Relaxed structures from a DFT study of gaseous nBu; name: butyl radical

They can include metastable forms and fragments. An ion may have rearranged or come apart. Learned potentials proposed many of the starting structures.

The neutral form of the molecule with SMILES [CH2]CCC (4 C and 9 H atoms, doublet), relaxed in ωB97X-D3(BJ):
13
pbc="F F F"
C -2.079 -0.233 -0.107
C -0.712 -0.153 0.486
C 0.397 0.092 -0.541
C 1.785 0.188 0.088
H -2.922 -0.611 0.478
H -2.29 0.2 -1.089
H -0.678 0.656 1.247
H -0.494 -1.077 1.056
H 0.379 -0.72 -1.289
H 0.173 1.021 -1.095
H 2.045 -0.741 0.622
H 2.562 0.365 -0.672
H 1.835 1.014 0.817

The cation of the molecule with SMILES [CH2]CCC (4 C and 9 H atoms, charge +1, singlet), relaxed in ωB97X-D3(BJ):
13
pbc="F F F"
C -1.982 0.017 0.072
C -0.582 -0.285 0.336
C 0.523 0.146 -0.449
C 1.94 0.144 0.103
H -2.632 -0.863 0.203
H -2.162 0.549 -0.872
H -2.249 0.693 0.917
H -0.36 -0.959 1.181
H 0.328 -0.84 -1.025
H 0.282 0.927 -1.186
H 2.112 -0.699 0.789
H 2.667 0.086 -0.717
H 2.116 1.084 0.647

The anion of the molecule with SMILES [CH2]CCC (4 C and 9 H atoms, charge -1, singlet), relaxed in ωB97X-D3(BJ):
13
pbc="F F F"
C -1.753 0.142 -0.225
C -0.644 -0.747 0.333
C 0.732 -0.526 -0.323
C 1.255 0.896 -0.12
H -2.75 -0.273 0.037
H -1.707 1.166 0.21
H -0.458 -0.672 1.444
H -0.912 -1.811 0.168
H 1.474 -1.25 0.077
H 0.626 -0.716 -1.407
H 1.353 1.128 0.957
H 2.243 1.052 -0.592
H 0.54 1.611 -0.558

The neutral form of the molecule with SMILES [CH]CCC (4 C and 8 H atoms, triplet), relaxed in ωB97X-D3(BJ):
12
pbc="F F F"
C 2.279 0.025 -0.226
C 0.884 0.459 -0.377
C -0.143 -0.522 0.218
C -1.574 -0.019 0.055
H 2.918 -0.164 0.63
H 0.749 1.446 0.095
H 0.661 0.605 -1.441
H 0.081 -0.675 1.279
H -0.027 -1.494 -0.27
H -1.712 0.943 0.557
H -2.293 -0.724 0.48
H -1.823 0.118 -1.001

The anion of the molecule with SMILES [CH]CCC (4 C and 8 H atoms, charge -1, doublet), relaxed in ωB97X-D3(BJ):
12
pbc="F F F"
C 1.06 -1.428 -0.719
C 1.051 -0.178 0.145
C -0.104 0.781 -0.186
C -1.464 0.162 0.123
H 1.918 -2.043 -0.358
H 1.997 0.397 0.044
H 0.979 -0.41 1.232
H 0.007 1.732 0.361
H -0.05 1.008 -1.258
H -1.564 -0.033 1.199
H -1.534 -0.795 -0.399
H -2.297 0.808 -0.183
